Relaxed structures from a DFT study of these cases:
- bis(tert-butylimido)bis(dimethylamido)molybdenum adsorbed on a full inhibitor layer of trimethoxy(propyl)silane (bound by Si(nPr)(OMe)3 → SiC5H13O2* + CH3O*; 1.7 per nm²) on bare TiN(100)
- the reaction [CH3O]* + Mo(NtBu)2(NMe2)2 → NMe2* + [CH3O]Mo(NtBu)2(NMe2) (Mo(NtBu)2(NMe2)2 = bis(tert-butylimido)bis(dimethylamido)molybdenum) at a full inhibitor layer of trimethoxy(propyl)silane (bound by Si(nPr)(OMe)3 → SiC5H13O2* + CH3O*; 1.7 per nm²) on bare TiN(100)
- the reaction Mo(NtBu)2(NMe2)2 → Mo(NtBu)2(NMe2)* + NMe2* (Mo(NtBu)2(NMe2)2 = bis(tert-butylimido)bis(dimethylamido)molybdenum) at a full inhibitor layer of trimethoxy(propyl)silane (bound by Si(nPr)(OMe)3 → SiC5H13O2* + CH3O*; 1.7 per nm²) on bare TiN(100)
- bis(tert-butylimido)bis(dimethylamido)molybdenum adsorbed on a full inhibitor layer of trimethoxy(propyl)silane (bound by Si(nPr)(OMe)3 → SiC5H13O2* + CH3O*; 1.7 per nm²), less one molecule per cell, on bare TiN(100)
- the reaction [CH3O]* + Mo(NtBu)2(NMe2)2 → NMe2* + [CH3O]Mo(NtBu)2(NMe2) (Mo(NtBu)2(NMe2)2 = bis(tert-butylimido)bis(dimethylamido)molybdenum) at a full inhibitor layer of trimethoxy(propyl)silane (bound by Si(nPr)(OMe)3 → SiC5H13O2* + CH3O*; 1.7 per nm²), less one molecule per cell, on bare TiN(100)
- the reaction Mo(NtBu)2(NMe2)2 → Mo(NtBu)2(NMe2)* + NMe2* (Mo(NtBu)2(NMe2)2 = bis(tert-butylimido)bis(dimethylamido)molybdenum) at a full inhibitor layer of trimethoxy(propyl)silane (bound by Si(nPr)(OMe)3 → SiC5H13O2* + CH3O*; 1.7 per nm²), less one molecule per cell, on bare TiN(100)

They can include metastable forms and reference structures, such as a clean host or a free molecule. Learned potentials proposed many of the starting structures, and made any amorphous part.

A slab (C30H78MoN84O9Si3Ti80), relaxed in r2SCAN+rVV10 with the first 80 atoms held:
285
Lattice="13.3585 0 0 0 13.3585 0 0 0 30" pbc="T T F"
N 0 0 6
N 6.679 0 6
Ti 4.676 0.668 6
Ti 11.355 0.668 6
N 2.672 1.336 6
N 9.351 1.336 6
Ti 0.668 2.004 6
Ti 7.347 2.004 6
N 5.343 2.672 6
N 12.023 2.672 6
Ti 3.34 3.34 6
Ti 10.019 3.34 6
N 1.336 4.008 6
N 8.015 4.008 6
Ti 6.011 4.676 6
Ti 12.691 4.676 6
N 4.008 5.343 6
N 10.687 5.343 6
Ti 2.004 6.011 6
Ti 8.683 6.011 6
N 0 6.679 6
N 6.679 6.679 6
Ti 4.676 7.347 6
Ti 11.355 7.347 6
N 2.672 8.015 6
N 9.351 8.015 6
Ti 0.668 8.683 6
Ti 7.347 8.683 6
N 5.343 9.351 6
N 12.023 9.351 6
Ti 3.34 10.019 6
Ti 10.019 10.019 6
N 1.336 10.687 6
N 8.015 10.687 6
Ti 6.011 11.355 6
Ti 12.691 11.355 6
N 4.008 12.023 6
N 10.687 12.023 6
Ti 2.004 12.691 6
Ti 8.683 12.691 6
Ti 0 0 8.112
Ti 6.679 0 8.112
N 4.676 0.668 8.112
N 11.355 0.668 8.112
Ti 2.672 1.336 8.112
Ti 9.351 1.336 8.112
N 0.668 2.004 8.112
N 7.347 2.004 8.112
Ti 5.343 2.672 8.112
Ti 12.023 2.672 8.112
N 3.34 3.34 8.112
N 10.019 3.34 8.112
Ti 1.336 4.008 8.112
Ti 8.015 4.008 8.112
N 6.011 4.676 8.112
N 12.691 4.676 8.112
Ti 4.008 5.343 8.112
Ti 10.687 5.343 8.112
N 2.004 6.011 8.112
N 8.683 6.011 8.112
Ti 0 6.679 8.112
Ti 6.679 6.679 8.112
N 4.676 7.347 8.112
N 11.355 7.347 8.112
Ti 2.672 8.015 8.112
Ti 9.351 8.015 8.112
N 0.668 8.683 8.112
N 7.347 8.683 8.112
Ti 5.343 9.351 8.112
Ti 12.023 9.351 8.112
N 3.34 10.019 8.112
N 10.019 10.019 8.112
Ti 1.336 10.687 8.112
Ti 8.015 10.687 8.112
N 6.011 11.355 8.112
N 12.691 11.355 8.112
Ti 4.008 12.023 8.112
Ti 10.687 12.023 8.112
N 2.004 12.691 8.112
N 8.683 12.691 8.112
Ti 11.346 0.643 10.187
Ti 4.661 0.691 10.236
N 9.346 1.334 10.228
Ti 0.698 1.989 10.191
Ti 7.336 1.996 10.196
N 5.344 2.672 10.243
N 12.034 2.666 10.226
Ti 3.346 3.325 10.219
Ti 10.012 3.337 10.221
N 1.336 4.008 10.224
N 7.997 4.003 10.229
Ti 5.971 4.668 10.213
Ti 12.689 4.698 10.21
N 10.687 5.348 10.222
Ti 2.025 6.023 10.237
Ti 8.686 6.006 10.218
N 0.007 6.672 10.226
N 6.67 6.68 10.231
Ti 4.656 7.354 10.223
Ti 11.361 7.351 10.214
N 2.67 8.021 10.245
N 9.351 8.021 10.24
Ti 0.662 8.66 10.249
Ti 7.332 8.697 10.232
Ti 3.347 10.001 10.169
Ti 10.04 10.035 10.212
N 1.337 10.685 10.237
N 8.022 10.69 10.237
Ti 12.662 11.34 10.226
Ti 6.012 11.368 10.245
N 4.007 12.019 10.244
Ti 2.019 12.709 10.205
Ti 8.711 12.684 10.227
N 0.002 13.352 10.217
N 6.686 0.003 10.258
N 2.67 1.337 10.265
N 4.003 5.342 10.262
N 12.022 9.345 10.251
N 5.338 9.356 10.255
N 10.69 12.024 10.259
Ti 13.354 0.001 12.206
Ti 9.45 1.322 12.208
Ti 12.042 2.682 12.193
Ti 1.352 4 12.207
Ti 8.034 4.101 12.203
Ti 10.65 5.241 12.2
Ti 6.66 6.665 12.214
Ti 9.238 8.026 12.221
Ti 1.269 10.709 12.203
Ti 8.056 10.704 12.228
Ti 4.015 12.116 12.222
N 11.373 0.706 12.288
N 0.643 2.007 12.307
Ti 5.198 2.704 12.285
N 3.314 3.333 12.342
N 6.024 4.674 12.319
Ti 0.086 6.626 12.262
N 4.682 7.366 12.327
Ti 2.629 7.902 12.295
Ti 5.481 9.354 12.304
Ti 12.036 9.445 12.293
N 1.995 12.675 12.347
Ti 6.684 13.243 12.293
N 4.667 0.666 12.368
N 10.021 3.326 12.394
N 12.682 4.653 12.354
N 1.999 5.984 12.401
N 8.675 6.01 12.399
N 0.655 8.684 12.369
N 7.357 8.686 12.423
N 10.018 10.011 12.352
N 6.019 11.36 12.4
N 12.704 11.353 12.359
N 8.709 12.698 12.369
Ti 2.607 1.303 12.514
Ti 4.013 5.373 12.475
Ti 10.717 12.036 12.499
N 11.296 7.302 12.623
N 7.394 2.038 12.675
N 3.31 10.078 12.719
Si 7.087 1.962 14.339
Si 11.578 7.311 14.294
O 2.41 1.395 14.407
O 4.171 5.42 14.393
Si 3.409 9.767 14.375
O 5.575 2.624 14.488
O 13.099 6.637 14.522
O 2.746 8.255 14.542
N 11.065 12.423 14.483
H 12.864 0.203 14.601
O 6.94 0.324 14.596
O 11.776 8.924 14.616
O 5.053 9.619 14.634
H 13.059 11.783 14.648
H 1.949 3.38 14.727
H 5.769 6.703 14.667
H 9.246 0.074 14.77
H 9.218 2.905 14.853
H 10.697 1.097 14.953
H 0.608 2.23 14.978
H 12.729 4.647 15.03
H 6.089 4.992 15.018
H 8.551 7.395 15.018
H 8.774 9.758 14.957
C 12.407 12.595 14.958
C 10.279 0.077 15.125
C 1.698 2.363 15.088
H 1.056 5.202 15.119
H 10.15 5.461 15.069
C 5.317 5.773 15.071
H 1.637 11.215 15.172
H 8.876 11.507 15.156
C 0.021 5.48 15.309
H 3.633 12.73 15.284
C 8.292 2.874 15.443
H 7.926 3.912 15.436
H 4.035 3.515 15.47
C 10.43 6.441 15.488
H 0.208 9.354 15.549
H 6.222 12.033 15.544
H 2.814 6.527 15.621
H 6.646 8.771 15.592
C 2.578 10.872 15.625
C 4.759 2.727 15.658
C 8.755 10.568 15.695
H 4.241 1.784 15.827
C 2.469 7.552 15.753
C 5.636 9.103 15.824
C 12.498 9.35 15.774
C 6.559 13.036 15.804
C 9.181 7.218 15.902
H 1.398 7.578 15.943
H 12.152 10.345 16.031
H 5.111 5.966 16.139
C 3.348 12.089 16.127
H 12.451 12.674 16.058
H 1.929 2.35 16.165
H 5.074 8.253 16.213
H 7.797 10.563 16.218
H 10.266 13.296 16.222
H 5.741 0.209 16.295
H 9.489 8.196 16.277
H 13.259 5.709 16.372
H 11.018 6.208 16.386
H 5.378 2.999 16.514
H 2.271 10.254 16.481
H 7.414 12.968 16.484
H 7.963 5.56 16.607
H 2.989 8.014 16.597
H 12.298 8.683 16.619
H 5.681 9.886 16.588
O 9.81 10.38 16.609
H 4.272 11.755 16.606
H 1.627 13.288 16.626
H 9.021 1.444 16.882
C 8.656 2.471 16.879
C 8.358 6.51 16.97
C 2.531 12.913 17.112
H 9.506 3.089 17.193
H 7.509 7.121 17.292
H 3.092 0.418 17.481
H 6.734 1.906 17.734
C 7.549 2.612 17.913
H 7.125 3.62 17.911
H 8.967 6.299 17.854
H 2.234 12.308 17.975
H 5.915 11.711 18.23
H 12.964 13.07 18.308
H 10.931 1.084 18.459
H 11.241 6.908 18.543
Mo 9.965 10.784 18.458
H 12.868 11.339 18.66
H 12.8 7.713 18.797
H 6.439 9.295 18.761
N 11.046 12.374 18.829
H 7.933 2.419 18.918
C 12.491 12.318 18.953
H 9.446 0.343 19.084
N 8.365 11.112 19.093
C 10.532 0.33 19.152
N 10.805 9.444 19.222
C 11.92 7.305 19.3
C 6.127 11.984 19.266
H 6.511 13.006 19.279
C 6.62 9.581 19.799
H 5.192 11.953 19.83
H 12.239 6.485 19.948
C 7.154 11.015 19.866
H 12.805 12.52 19.988
H 9.295 7.402 20.098
C 11.216 8.397 20.115
H 10.827 0.625 20.17
H 7.345 8.886 20.223
H 5.682 9.496 20.353
H 13.057 9.422 20.633
C 9.998 7.806 20.829
C 12.191 8.992 21.139
C 7.457 11.404 21.316
H 9.489 8.58 21.406
H 7.852 12.42 21.361
H 10.299 7.004 21.507
H 11.7 9.783 21.71
H 8.201 10.727 21.739
H 12.538 8.221 21.832
H 6.55 11.354 21.923

A slab (C19H51N81O8Si3Ti80), relaxed in r2SCAN+rVV10 with the first 80 atoms held:
242
Lattice="13.3585 0 0 0 13.3585 0 0 0 30" pbc="T T F"
N 0 0 6
N 6.679 0 6
Ti 4.676 0.668 6
Ti 11.355 0.668 6
N 2.672 1.336 6
N 9.351 1.336 6
Ti 0.668 2.004 6
Ti 7.347 2.004 6
N 5.343 2.672 6
N 12.023 2.672 6
Ti 3.34 3.34 6
Ti 10.019 3.34 6
N 1.336 4.008 6
N 8.015 4.008 6
Ti 6.011 4.676 6
Ti 12.691 4.676 6
N 4.008 5.343 6
N 10.687 5.343 6
Ti 2.004 6.011 6
Ti 8.683 6.011 6
N 0 6.679 6
N 6.679 6.679 6
Ti 4.676 7.347 6
Ti 11.355 7.347 6
N 2.672 8.015 6
N 9.351 8.015 6
Ti 0.668 8.683 6
Ti 7.347 8.683 6
N 5.343 9.351 6
N 12.023 9.351 6
Ti 3.34 10.019 6
Ti 10.019 10.019 6
N 1.336 10.687 6
N 8.015 10.687 6
Ti 6.011 11.355 6
Ti 12.691 11.355 6
N 4.008 12.023 6
N 10.687 12.023 6
Ti 2.004 12.691 6
Ti 8.683 12.691 6
Ti 0 0 8.112
Ti 6.679 0 8.112
N 4.676 0.668 8.112
N 11.355 0.668 8.112
Ti 2.672 1.336 8.112
Ti 9.351 1.336 8.112
N 0.668 2.004 8.112
N 7.347 2.004 8.112
Ti 5.343 2.672 8.112
Ti 12.023 2.672 8.112
N 3.34 3.34 8.112
N 10.019 3.34 8.112
Ti 1.336 4.008 8.112
Ti 8.015 4.008 8.112
N 6.011 4.676 8.112
N 12.691 4.676 8.112
Ti 4.008 5.343 8.112
Ti 10.687 5.343 8.112
N 2.004 6.011 8.112
N 8.683 6.011 8.112
Ti 0 6.679 8.112
Ti 6.679 6.679 8.112
N 4.676 7.347 8.112
N 11.355 7.347 8.112
Ti 2.672 8.015 8.112
Ti 9.351 8.015 8.112
N 0.668 8.683 8.112
N 7.347 8.683 8.112
Ti 5.343 9.351 8.112
Ti 12.023 9.351 8.112
N 3.34 10.019 8.112
N 10.019 10.019 8.112
Ti 1.336 10.687 8.112
Ti 8.015 10.687 8.112
N 6.011 11.355 8.112
N 12.691 11.355 8.112
Ti 4.008 12.023 8.112
Ti 10.687 12.023 8.112
N 2.004 12.691 8.112
N 8.683 12.691 8.112
N 6.684 0.004 10.247
Ti 11.348 0.636 10.203
Ti 4.66 0.693 10.233
N 9.348 1.334 10.23
Ti 0.698 1.994 10.193
Ti 7.338 1.996 10.192
N 5.345 2.673 10.248
N 12.035 2.663 10.232
Ti 3.347 3.327 10.221
Ti 10.016 3.336 10.221
N 1.338 4.009 10.227
N 8 4.001 10.233
Ti 5.974 4.668 10.213
Ti 12.691 4.695 10.216
N 10.689 5.348 10.227
Ti 2.023 6.024 10.24
Ti 8.688 6.006 10.218
N 0.005 6.674 10.231
N 6.671 6.678 10.229
Ti 4.656 7.352 10.221
Ti 11.361 7.353 10.206
N 2.669 8.02 10.245
N 9.351 8.022 10.237
Ti 0.66 8.664 10.25
Ti 7.329 8.692 10.229
N 12.022 9.346 10.244
Ti 3.343 10.003 10.177
Ti 10.043 10.04 10.212
N 1.337 10.689 10.239
N 8.02 10.688 10.231
Ti 12.668 11.342 10.222
Ti 6.006 11.371 10.238
N 4.004 12.021 10.24
N 10.69 12.022 10.248
Ti 2.019 12.712 10.207
Ti 8.708 12.685 10.207
N 0.003 13.354 10.226
N 2.67 1.34 10.267
N 4.004 5.342 10.263
N 5.336 9.357 10.251
Ti 9.453 1.313 12.208
Ti 12.043 2.68 12.203
Ti 1.353 4.004 12.213
Ti 8.037 4.098 12.207
Ti 10.653 5.241 12.205
Ti 6.662 6.665 12.212
Ti 9.235 8.029 12.217
Ti 1.27 10.713 12.206
Ti 8.045 10.706 12.214
Ti 4.016 12.12 12.217
Ti 13.346 13.353 12.211
N 11.367 0.684 12.347
N 0.645 2.006 12.318
Ti 5.212 2.704 12.291
N 3.323 3.338 12.34
N 6.028 4.672 12.319
Ti 0.085 6.629 12.268
N 4.681 7.368 12.321
Ti 2.629 7.905 12.296
Ti 5.477 9.355 12.297
Ti 12.043 9.46 12.288
N 10.01 10.012 12.343
N 8.693 12.698 12.319
Ti 6.684 13.246 12.277
N 4.672 0.668 12.368
N 10.023 3.326 12.396
N 12.684 4.655 12.366
N 2 5.987 12.406
N 8.676 6.009 12.4
N 0.656 8.689 12.368
N 7.353 8.687 12.417
N 6.018 11.363 12.388
N 12.711 11.367 12.38
N 1.998 12.684 12.353
Ti 2.614 1.313 12.518
Ti 4.019 5.371 12.473
Ti 10.689 12.018 12.512
N 11.29 7.307 12.633
N 7.406 2.034 12.674
N 3.311 10.079 12.709
Si 7.125 1.886 14.339
Si 11.584 7.394 14.296
O 2.471 1.45 14.412
O 4.214 5.429 14.388
Si 3.403 9.783 14.371
O 6.968 0.233 14.518
O 5.63 2.572 14.539
O 2.745 8.265 14.532
O 11.799 9.023 14.539
N 10.733 12.069 14.503
O 13.091 6.705 14.553
H 5.754 6.788 14.634
O 5.047 9.657 14.618
H 1.986 3.433 14.716
H 9.302 10.582 14.788
H 12.56 13.063 14.796
H 9.287 2.771 14.909
H 8.525 7.512 14.866
H 0.662 2.265 14.991
H 6.166 5.09 14.976
C 5.356 5.834 15.045
C 1.751 2.414 15.089
H 12.668 4.732 15.086
H 1.559 11.137 15.097
H 5.862 11.98 15.085
H 1.004 5.246 15.195
C 11.556 12.984 15.244
H 11.161 0.659 15.285
H 10.162 5.642 15.269
C 9.701 11.466 15.302
H 3.404 12.804 15.299
C 13.333 5.554 15.364
H 0.284 9.261 15.427
C 8.387 2.607 15.518
H 4.168 3.587 15.526
H 8.857 12.143 15.508
C 6.264 12.887 15.534
H 2.827 6.509 15.564
C 10.406 6.677 15.55
H 6.835 9.595 15.603
C 12.604 9.556 15.585
H 12.506 10.64 15.551
C 2.502 10.864 15.597
C 4.883 2.796 15.738
H 8.051 3.616 15.797
C 9.113 7.46 15.793
C 2.593 7.554 15.761
C 5.78 9.398 15.807
H 5.443 0.128 15.922
H 4.35 1.888 16.02
H 5.163 6.016 16.117
H 1.57 7.666 16.123
H 5.666 8.357 16.111
H 9.355 8.494 16.061
C 3.138 12.143 16.13
H 1.993 2.418 16.163
H 10.089 11.119 16.278
H 6.946 12.623 16.348
H 11.7 12.657 16.288
H 13.199 5.803 16.42
H 2.195 10.226 16.438
H 8.975 0.776 16.508
H 5.557 3.114 16.538
H 10.955 6.595 16.499
H 3.284 7.941 16.517
H 1.298 13.204 16.52
H 7.965 5.809 16.6
H 12.258 9.188 16.557
H 5.445 10.052 16.617
H 4.06 11.898 16.666
C 8.763 1.814 16.78
C 8.266 6.819 16.887
H 7.359 7.391 17.09
C 2.199 12.901 17.058
H 9.702 2.212 17.18
H 2.67 0.447 17.449
H 6.759 1.427 17.546
H 8.83 6.745 17.821
C 7.707 1.859 17.876
H 1.899 12.282 17.908
H 7.508 2.888 18.185
H 8.031 1.304 18.759

A molecule (C11H27MoN3O), relaxed in r2SCAN+rVV10:
43
C11H27MoN3O
C -0.352 -1.44 -3.385
O 0.651 -0.807 -2.632
H -1.305 -0.903 -3.315
H -0.043 -1.473 -4.434
H -0.505 -2.469 -3.04
Mo 0.57 0.156 -0.985
C -2.859 -0.682 0.328
C -2.367 0.72 -0.044
C -2.183 1.572 1.216
C -3.369 1.391 -0.991
N -1.1 0.621 -0.723
H -2.14 -1.17 0.988
H -2.971 -1.293 -0.568
H -3.823 -0.629 0.838
H -1.82 2.566 0.949
H -3.131 1.678 1.747
H -1.455 1.108 1.882
H -3.487 0.799 -1.899
H -3.017 2.385 -1.271
H -4.344 1.489 -0.509
C 0.853 -3.051 1.141
C 1.407 -1.66 1.466
C 0.686 -1.074 2.684
C 2.913 -1.748 1.746
N 1.214 -0.808 0.325
H -0.216 -2.991 0.93
H 1.355 -3.462 0.264
H 1.005 -3.73 1.984
H 1.049 -0.066 2.889
H -0.388 -1.021 2.499
H 0.855 -1.694 3.566
H 3.436 -2.141 0.874
H 3.104 -2.404 2.597
H 3.314 -0.759 1.974
C 1.094 3.047 -1.547
N 1.64 1.793 -1.067
C 2.953 1.959 -0.478
H 1.014 3.781 -0.732
H 0.104 2.898 -1.975
H 1.742 3.479 -2.321
H 3.336 1.006 -0.123
H 2.92 2.663 0.367
H 3.658 2.363 -1.216

A slab (C24H62MoN84O6Si2Ti80), relaxed in r2SCAN+rVV10 with the first 80 atoms held:
259
Lattice="13.3585 0 0 0 13.3585 0 0 0 30" pbc="T T F"
N 0 0 6
N 6.679 0 6
Ti 4.676 0.668 6
Ti 11.355 0.668 6
N 2.672 1.336 6
N 9.351 1.336 6
Ti 0.668 2.004 6
Ti 7.347 2.004 6
N 5.343 2.672 6
N 12.023 2.672 6
Ti 3.34 3.34 6
Ti 10.019 3.34 6
N 1.336 4.008 6
N 8.015 4.008 6
Ti 6.011 4.676 6
Ti 12.691 4.676 6
N 4.008 5.343 6
N 10.687 5.343 6
Ti 2.004 6.011 6
Ti 8.683 6.011 6
N 0 6.679 6
N 6.679 6.679 6
Ti 4.676 7.347 6
Ti 11.355 7.347 6
N 2.672 8.015 6
N 9.351 8.015 6
Ti 0.668 8.683 6
Ti 7.347 8.683 6
N 5.343 9.351 6
N 12.023 9.351 6
Ti 3.34 10.019 6
Ti 10.019 10.019 6
N 1.336 10.687 6
N 8.015 10.687 6
Ti 6.011 11.355 6
Ti 12.691 11.355 6
N 4.008 12.023 6
N 10.687 12.023 6
Ti 2.004 12.691 6
Ti 8.683 12.691 6
Ti 0 0 8.112
Ti 6.679 0 8.112
N 4.676 0.668 8.112
N 11.355 0.668 8.112
Ti 2.672 1.336 8.112
Ti 9.351 1.336 8.112
N 0.668 2.004 8.112
N 7.347 2.004 8.112
Ti 5.343 2.672 8.112
Ti 12.023 2.672 8.112
N 3.34 3.34 8.112
N 10.019 3.34 8.112
Ti 1.336 4.008 8.112
Ti 8.015 4.008 8.112
N 6.011 4.676 8.112
N 12.691 4.676 8.112
Ti 4.008 5.343 8.112
Ti 10.687 5.343 8.112
N 2.004 6.011 8.112
N 8.683 6.011 8.112
Ti 0 6.679 8.112
Ti 6.679 6.679 8.112
N 4.676 7.347 8.112
N 11.355 7.347 8.112
Ti 2.672 8.015 8.112
Ti 9.351 8.015 8.112
N 0.668 8.683 8.112
N 7.347 8.683 8.112
Ti 5.343 9.351 8.112
Ti 12.023 9.351 8.112
N 3.34 10.019 8.112
N 10.019 10.019 8.112
Ti 1.336 10.687 8.112
Ti 8.015 10.687 8.112
N 6.011 11.355 8.112
N 12.691 11.355 8.112
Ti 4.008 12.023 8.112
Ti 10.687 12.023 8.112
N 2.004 12.691 8.112
N 8.683 12.691 8.112
N 6.686 0.009 10.235
Ti 11.375 0.622 10.224
Ti 4.668 0.674 10.23
N 9.355 1.333 10.229
Ti 0.666 1.962 10.21
Ti 7.334 2.012 10.196
N 12.032 2.657 10.227
Ti 10.025 3.333 10.216
Ti 3.365 3.357 10.229
N 1.34 3.999 10.231
N 8.006 4.004 10.222
Ti 5.982 4.676 10.212
Ti 12.695 4.687 10.214
N 10.69 5.344 10.216
Ti 2.007 6.022 10.218
Ti 8.683 6.006 10.214
N 0.006 6.685 10.238
N 6.669 6.684 10.223
Ti 4.651 7.331 10.208
Ti 11.357 7.344 10.22
N 2.668 8.026 10.228
N 9.355 8.023 10.222
Ti 7.351 8.687 10.207
N 5.335 9.353 10.228
Ti 3.32 10.039 10.224
Ti 10.042 10.045 10.197
N 8.01 10.69 10.217
Ti 5.989 11.382 10.224
N 4.001 12.03 10.247
Ti 8.703 12.689 10.19
N 2.667 1.326 10.253
N 5.344 2.676 10.252
N 4.001 5.349 10.263
Ti 0.668 8.703 10.264
N 12.025 9.357 10.256
N 1.333 10.68 10.285
Ti 12.702 11.367 10.259
N 10.694 12.019 10.275
Ti 1.994 12.65 10.336
N 0.012 13.346 10.269
Ti 2.669 1.343 12.242
Ti 9.456 1.314 12.203
Ti 12.047 2.68 12.206
Ti 1.351 3.994 12.209
Ti 8.048 4.107 12.195
Ti 10.659 5.24 12.194
Ti 6.656 6.685 12.203
Ti 2.677 8.008 12.242
Ti 9.241 8.04 12.198
Ti 5.37 9.372 12.203
Ti 8.015 10.688 12.203
Ti 6.676 13.278 12.225
N 4.703 0.699 12.325
N 0.671 2.01 12.305
Ti 5.243 2.741 12.301
N 6.028 4.696 12.331
Ti 0.079 6.617 12.269
N 4.684 7.377 12.317
Ti 12.03 9.454 12.26
N 3.377 10.012 12.326
N 10.002 9.991 12.282
N 8.664 12.711 12.274
N 11.35 0.667 12.406
N 3.323 3.335 12.402
N 10.021 3.331 12.376
N 12.688 4.653 12.373
N 1.992 6.008 12.36
N 8.678 6.02 12.37
N 0.631 8.657 12.353
N 7.334 8.688 12.393
N 12.671 11.339 12.412
N 6.031 11.363 12.363
Ti 4.043 12.052 12.354
Ti 13.313 13.346 12.408
Ti 3.991 5.384 12.495
Ti 1.406 10.653 12.54
Ti 10.603 11.999 12.517
N 2.02 12.683 12.527
N 11.296 7.325 12.622
N 7.414 2.026 12.674
H 1.623 7.77 14.243
Si 11.422 7.221 14.311
Si 7.319 2.131 14.362
O 4.095 5.54 14.397
O 10.166 11.796 14.377
O 13.002 6.688 14.525
H 3.351 8.302 14.462
H 8.108 11.684 14.45
N 0.235 0.196 14.624
O 5.784 2.748 14.579
H 8.982 10.115 14.565
N 1.766 10.5 14.645
N 4.032 12.306 14.574
H 1.251 2.058 14.713
H 5.392 0.512 14.801
H 3.723 1.029 14.806
H 12.849 2.169 14.816
H 10.547 2.928 14.828
H 8.251 6.15 14.823
H 5.259 7.195 14.838
O 11.201 8.768 14.84
H 4.6 10.305 14.843
C 9.02 11.187 14.838
O 7.446 0.584 14.941
C 2.379 8.125 14.94
H 5.928 11.477 14.898
Mo 1.974 12.331 14.869
H 6.078 5.623 14.967
C 4.405 0.234 15.133
C 0.365 1.563 15.114
H 8.544 4.162 15.108
H 10.352 5.116 15.127
C 5.11 6.136 15.12
H 12.415 11.876 15.122
H 11.574 0.052 15.214
H 12.884 4.722 15.201
H 1.146 5.464 15.171
C 4.886 11.298 15.191
H 8.793 7.732 15.251
H 9.872 1.43 15.394
C 8.488 3.117 15.426
C 0.09 5.64 15.387
C 10.327 6.176 15.4
H 13.173 9.139 15.418
C 12.531 12.92 15.407
C 8.877 6.678 15.544
C 9.891 2.508 15.597
H 4.219 3.604 15.569
C 1.908 9.395 15.637
H 2.551 7.323 15.66
C 5.159 3.111 15.812
H 8.945 11.236 15.934
H 4.365 0.192 16.226
H 0.419 1.578 16.205
H 4.897 6.116 16.201
C 0.526 9.209 16.228
C 10.926 9.16 16.184
C 7.483 0.275 16.331
H 11.187 10.212 16.282
H 4.818 11.323 16.284
H 4.983 2.228 16.429
H 7.992 3.157 16.407
H 5.788 3.814 16.362
H 13.34 5.937 16.433
H 10.823 6.214 16.383
H 9.865 9.037 16.4
H 3.905 9.334 16.546
H 6.98 12.681 16.491
H 12.752 12.98 16.482
N 2.037 12.646 16.628
H 8.521 0.19 16.663
H 0.476 8.303 16.841
C 2.884 9.602 16.806
H 0.273 10.07 16.848
H 6.978 1.035 16.935
H 11.505 8.576 16.902
C 10.486 2.742 16.98
C 8.319 6.508 16.951
H 7.287 6.858 17.013
H 11.485 2.308 17.059
H 10.561 3.81 17.202
H 2.856 10.623 17.16
H 8.34 5.458 17.255
H 2.576 8.939 17.62
H 2.192 1.689 17.741
H 8.911 7.071 17.678
H 9.862 2.288 17.755
H 0.55 1.141 18.131
C 2.03 12.9 18.051
H 4.128 0.11 18.25
C 1.608 0.991 18.344
H 3.851 11.73 18.431
H 0.058 12.037 18.356
C 3.443 12.717 18.645
H 1.383 10.922 18.719
C 1.059 11.96 18.785
H 1.774 1.217 19.401
H 3.397 12.838 19.73
H 1.002 12.235 19.842
